Relaxed structures: P-62m TaN(11-20) on Pm-3m ZrIr3(100)

3 cells of TaN(11-20) on 5 of ZrIr3(100), with [1-100] along [012]; the film is strained by +1.2% and −2.0% in the plane and +0.6% along its normal. The learned potential PET-MAD placed the film on the substrate, for up to three pairs of terminations. DFT then relaxed up to 6 Å on each side of the interface, with the rest of the substrate held and the rest of the film rigid, and the same atoms of each slab alone.

The interface (45 Ir, 45 N, 45 Ta and 15 Zr atoms), relaxed in r2SCAN+rVV10:
150
Lattice="3.9427 7.8855 0 -7.8855 3.9427 0 0 0 38.4" pbc="T T F"
Ir -3.94 1.973 7.659
Ir 0.003 1.973 7.659
Ir -5.91 3.937 7.659
Ir -1.967 3.937 7.659
Ir -3.939 5.916 7.659
Ir 0.003 5.916 7.659
Ir -5.91 7.88 7.659
Ir -1.967 7.88 7.659
Ir 1.976 7.88 7.659
Ir -3.94 9.859 7.659
Ir -1.97 1.97 9.501
Zr -7.883 3.945 9.541
Zr -3.94 3.945 9.541
Zr 0.003 3.945 9.541
Ir -5.913 5.913 9.501
Ir -1.97 5.913 9.501
Ir 1.973 5.913 9.501
Zr -3.94 7.887 9.541
Zr 0.003 7.887 9.541
Ir -1.97 9.856 9.501
Ir -3.941 1.971 11.501
Ir 0.002 1.971 11.501
Ir -5.913 3.941 11.502
Ir -1.97 3.941 11.502
Ir -3.941 5.914 11.501
Ir 0.002 5.914 11.501
Ir -5.913 7.884 11.502
Ir -1.97 7.884 11.502
Ir 1.973 7.884 11.502
Ir -3.941 9.856 11.501
Zr 0.004 0.007 13.443
Ir -5.912 5.93 13.445
Ir 1.977 5.924 13.449
Zr -3.939 7.887 13.445
Ir -1.971 9.84 13.444
Ir -1.971 1.97 13.456
Zr -3.945 3.938 13.451
Zr -0.015 3.95 13.454
Ir -1.985 5.904 13.465
Zr 0.005 7.876 13.459
Ir -3.959 1.984 15.437
Ir -0.005 1.98 15.447
Ir -1.996 7.839 15.445
Ir -5.894 7.921 15.411
Ir -3.934 9.871 15.446
Ir -5.932 3.939 15.463
Ir -2 3.915 15.482
Ir -3.948 5.901 15.462
Ir -0.012 5.894 15.472
Ir 1.986 7.91 15.455
Ir -5.928 5.937 17.285
Zr -3.942 7.853 17.345
Zr -0.006 7.856 17.299
Ir -1.983 9.824 17.327
Zr 0.02 0.054 17.436
Zr -4.105 3.915 17.409
Zr 0.065 3.978 17.365
Ir 2.01 5.911 17.384
Ir -1.988 1.996 17.499
Ir -1.996 5.841 17.512
N 1.564 3.148 19.02
N -3.601 5.832 19.046
N -1.08 4.557 19.133
N 3.112 6.37 19.108
N -2.177 8.934 19.126
N 0.484 7.675 19.311
N -2.239 2.145 19.546
N -4.794 3.473 19.569
N -7.499 4.712 19.567
Ta -0.272 2.769 20.095
Ta 2.348 4.754 20.054
Ta -5.514 5.434 20.064
Ta -0.262 6.063 20.141
Ta -2.869 7.352 20.141
Ta -0.292 9.38 20.138
Ta -2.901 10.654 20.121
Ta -2.865 4.138 20.189
Ta 2.336 8.051 20.158
N 1.176 2.377 21.677
N -1.43 3.686 21.71
N -4.083 5.028 21.705
N 3.553 7.16 21.721
N 0.924 8.5 21.747
N -1.699 9.794 21.718
N 2.363 4.769 22.134
N -0.258 6.085 22.184
N -2.886 7.402 22.183
Ta 0.399 0.83 22.734
Ta -4.86 3.468 22.738
Ta 0.406 4.106 22.719
Ta -2.227 5.426 22.741
Ta -4.864 6.74 22.713
Ta 1.708 6.747 22.737
Ta -0.92 8.066 22.74
Ta -3.554 9.375 22.727
Ta -2.229 2.154 22.753
N 1.598 3.219 24.302
N -1.03 4.533 24.302
N -3.659 5.847 24.302
N 3.135 6.321 24.302
N 0.506 7.635 24.302
N -2.122 8.949 24.302
N 0.396 0.827 24.782
N -2.233 2.141 24.782
N -4.861 3.455 24.782
Ta -0.261 2.8 25.341
Ta -2.89 4.114 25.341
Ta -5.518 5.428 25.341
Ta 2.364 8.052 25.34
Ta -0.265 9.366 25.34
Ta -2.893 10.68 25.34
Ta 2.366 4.769 25.354
Ta -0.262 6.084 25.354
Ta -2.891 7.398 25.354
N 1.147 2.324 26.959
N -1.481 3.638 26.959
N -4.11 4.952 26.959
N 3.592 7.22 26.956
N 0.963 8.534 26.956
N -1.665 9.848 26.956
N 2.37 4.772 27.349
N -0.259 6.086 27.349
N -2.887 7.401 27.349
Ta 0.399 4.118 27.914
Ta -2.229 5.432 27.914
Ta -4.858 6.746 27.914
Ta 1.711 6.741 27.914
Ta -0.918 8.056 27.914
Ta -3.546 9.37 27.914
Ta 0.398 0.829 28.094
Ta -2.231 2.143 28.094
Ta -4.859 3.458 28.094
N 1.673 3.379 29.515
N -0.956 4.693 29.515
N -3.584 6.007 29.515
N 3.074 6.178 29.507
N 0.445 7.493 29.507
N -2.183 8.807 29.507
Ta -0.244 2.833 30.392
Ta -2.873 4.147 30.392
Ta -5.501 5.461 30.392
Ta 2.361 8.041 30.381
Ta -0.268 9.355 30.381
Ta -2.896 10.67 30.381
N 0.402 0.838 30.454
N -2.227 2.152 30.454
N -4.855 3.467 30.454
Ta 2.376 4.782 30.739
Ta -0.253 6.096 30.739
Ta -2.881 7.41 30.739

The strained slab of P-62m TaN(11-20) alone (45 N and 45 Ta atoms), relaxed in r2SCAN+rVV10:
90
Lattice="3.9427 7.8855 0 -7.8855 3.9427 0 0 0 25.6" pbc="T T F"
N 1.556 3.267 7.052
N -1.073 4.582 7.052
N -3.701 5.896 7.052
N 3.079 6.317 7.052
N 0.45 7.631 7.052
N -2.178 8.945 7.052
N 0.346 0.85 7.438
N -2.283 2.164 7.438
N -4.911 3.478 7.438
Ta -0.291 2.86 7.896
Ta -2.92 4.174 7.896
Ta -5.548 5.488 7.896
Ta 2.297 8.039 7.896
Ta -0.332 9.353 7.896
Ta -2.96 10.668 7.896
Ta 2.317 4.792 7.974
Ta -0.311 6.106 7.974
Ta -2.94 7.421 7.974
N 1.121 2.396 9.565
N -1.507 3.71 9.565
N -4.136 5.025 9.565
N 3.513 7.188 9.565
N 0.885 8.502 9.565
N -1.744 9.817 9.565
N 2.317 4.792 10.034
N -0.311 6.106 10.034
N -2.94 7.421 10.034
Ta 0.346 0.849 10.584
Ta -2.282 2.164 10.584
Ta -4.911 3.478 10.584
Ta 0.343 4.123 10.579
Ta -2.286 5.438 10.579
Ta -4.914 6.752 10.579
Ta 1.663 6.775 10.578
Ta -0.966 8.09 10.578
Ta -3.594 9.404 10.578
N 1.549 3.242 12.154
N -1.08 4.556 12.154
N -3.708 5.87 12.154
N 3.086 6.344 12.153
N 0.457 7.658 12.153
N -2.171 8.972 12.153
N 0.346 0.849 12.633
N -2.282 2.164 12.633
N -4.911 3.478 12.633
Ta -0.311 2.823 13.192
Ta -2.939 4.137 13.192
Ta 2.317 4.792 13.205
Ta -5.568 5.451 13.192
Ta -0.312 6.107 13.205
Ta -2.94 7.421 13.205
Ta 2.314 8.075 13.191
Ta -0.314 9.389 13.191
Ta -2.943 10.703 13.191
N 1.098 2.347 14.81
N -1.531 3.661 14.81
N -4.159 4.975 14.81
N 3.542 7.242 14.807
N 0.914 8.557 14.807
N -1.715 9.871 14.807
N 2.321 4.795 15.2
N -0.308 6.109 15.2
N -2.936 7.424 15.2
Ta 0.35 4.141 15.765
Ta -2.278 5.455 15.765
Ta -4.907 6.769 15.765
Ta 1.661 6.764 15.765
Ta -0.967 8.079 15.765
Ta -3.595 9.393 15.765
Ta 0.348 0.852 15.945
Ta -2.28 2.166 15.945
Ta -4.909 3.481 15.945
N 1.623 3.402 17.366
N -1.005 4.716 17.366
N -3.634 6.03 17.366
N 3.024 6.201 17.358
N 0.396 7.516 17.358
N -2.233 8.83 17.358
Ta -0.293 2.856 18.243
Ta -2.922 4.17 18.243
Ta -5.55 5.484 18.243
Ta 2.311 8.064 18.232
Ta -0.317 9.378 18.232
Ta -2.946 10.693 18.232
N 0.353 0.861 18.306
N -2.276 2.175 18.306
N -4.904 3.49 18.306
Ta 2.326 4.805 18.59
Ta -0.302 6.119 18.59
Ta -2.931 7.433 18.59

The interface (45 Ir, 45 N, 45 Ta and 15 Zr atoms), relaxed in r2SCAN+rVV10:
150
Lattice="3.9427 7.8855 0 -7.8855 3.9427 0 0 0 38.4" pbc="T T F"
Ir -1.968 1.968 7.719
Zr -7.881 3.942 7.669
Zr -3.939 3.942 7.669
Zr 0.004 3.942 7.669
Ir -5.911 5.911 7.719
Ir -1.968 5.911 7.719
Ir 1.975 5.911 7.719
Zr -3.939 7.885 7.669
Zr 0.004 7.885 7.669
Ir -1.968 9.854 7.719
Ir -3.939 1.969 9.611
Ir 0.003 1.969 9.611
Ir -5.912 3.942 9.611
Ir -1.969 3.942 9.611
Ir -3.939 5.912 9.611
Ir 0.003 5.912 9.611
Ir -5.912 7.885 9.611
Ir -1.969 7.885 9.611
Ir 1.973 7.885 9.611
Ir -3.939 9.854 9.611
Zr -0.002 0.001 11.628
Ir -1.972 1.971 11.586
Zr -3.945 3.943 11.628
Zr -0.002 3.943 11.628
Ir -5.915 5.913 11.586
Ir -1.972 5.913 11.586
Ir 1.971 5.913 11.586
Zr -3.945 7.886 11.628
Zr -0.002 7.886 11.628
Ir -1.972 9.856 11.586
Ir -3.943 1.971 13.569
Ir 0.001 1.971 13.558
Ir -5.921 3.936 13.554
Ir -1.98 3.945 13.565
Ir 1.971 3.942 13.553
Ir -3.952 5.903 13.551
Ir 0.009 5.925 13.551
Ir -1.963 7.883 13.565
Ir 1.977 7.891 13.554
Ir -3.944 9.857 13.557
Zr 0 0 15.532
Zr -3.985 3.95 15.535
Zr 0.002 3.994 15.489
Zr -3.944 7.834 15.488
Zr 0.043 7.879 15.535
Ir -1.982 1.956 15.573
Ir -5.951 5.903 15.57
Ir -1.971 5.914 15.559
Ir 2.009 5.925 15.57
Ir -1.959 9.871 15.573
Ir -0.086 2.129 17.417
Ir -2.081 3.954 17.411
Ir -5.913 7.886 17.413
Ir -1.859 7.875 17.412
Ir -3.855 9.7 17.415
Ir -3.942 1.972 17.498
Ir -0.016 5.825 17.538
Ir -3.925 6.005 17.539
Ir -5.98 4.002 17.584
Ir 2.039 7.824 17.586
N -5.323 5.564 19.122
N 1.39 6.273 19.119
N -0.08 2.975 19.238
N -2.723 4.323 19.249
N -1.208 7.512 19.249
N -3.852 8.86 19.238
N -3.937 1.975 19.566
N -6.543 3.303 19.553
N 2.61 8.532 19.553
Ta 0.7 4.604 20.038
Ta -4.632 7.232 20.039
Ta -1.934 2.629 20.128
Ta -4.57 3.928 20.149
Ta -7.193 5.251 20.131
Ta -1.966 5.918 20.102
Ta 3.261 6.584 20.131
Ta 0.638 7.907 20.149
Ta -1.997 9.207 20.127
N -0.528 2.197 21.729
N -3.142 3.511 21.738
N -5.772 4.832 21.725
N 1.841 7.003 21.723
N -0.79 8.324 21.737
N -3.403 9.638 21.727
N 0.668 4.604 22.124
N -1.965 5.918 22.148
N -4.599 7.233 22.125
Ta -1.298 3.94 22.728
Ta -3.93 5.258 22.729
Ta 2.63 5.265 22.718
Ta -6.56 6.571 22.719
Ta -0.001 6.578 22.728
Ta -2.632 7.896 22.727
Ta -1.309 0.656 22.751
Ta -3.937 1.975 22.757
Ta -6.565 3.293 22.751
N -0.105 3.054 24.306
N -2.733 4.369 24.306
N -5.362 5.683 24.306
N 1.432 6.156 24.305
N -1.196 7.47 24.305
N -3.825 8.785 24.305
N -1.307 0.662 24.785
N -3.936 1.976 24.785
N -6.564 3.291 24.785
Ta -1.964 2.635 25.344
Ta -4.593 3.95 25.344
Ta -7.221 5.264 25.344
Ta 0.661 7.887 25.343
Ta -1.968 9.202 25.343
Ta -4.596 10.516 25.343
Ta 0.663 4.605 25.357
Ta -1.965 5.919 25.357
Ta -4.594 7.233 25.357
N -0.556 2.159 26.962
N -3.184 3.473 26.962
N -5.813 4.788 26.962
N 1.889 7.055 26.959
N -0.74 8.369 26.959
N -3.368 9.684 26.959
N 0.667 4.608 27.352
N -1.961 5.922 27.352
N -4.59 7.236 27.352
Ta -1.303 3.953 27.917
Ta -3.932 5.267 27.917
Ta -6.56 6.582 27.917
Ta 0.008 6.577 27.917
Ta -2.621 7.891 27.917
Ta -5.249 9.205 27.917
Ta -1.305 0.665 28.097
Ta -3.934 1.979 28.097
Ta -6.562 3.293 28.097
N -0.03 3.214 29.518
N -2.659 4.529 29.518
N -5.287 5.843 29.518
N 1.371 6.014 29.511
N -1.258 7.328 29.511
N -3.886 8.642 29.511
Ta -1.947 2.668 30.395
Ta -4.575 3.982 30.395
Ta -7.204 5.297 30.395
Ta 0.658 7.877 30.384
Ta -1.971 9.191 30.384
Ta -4.599 10.505 30.384
N -1.301 0.674 30.458
N -3.929 1.988 30.458
N -6.558 3.302 30.458
Ta 0.673 4.617 30.742
Ta -1.956 5.932 30.742
Ta -4.584 7.246 30.742
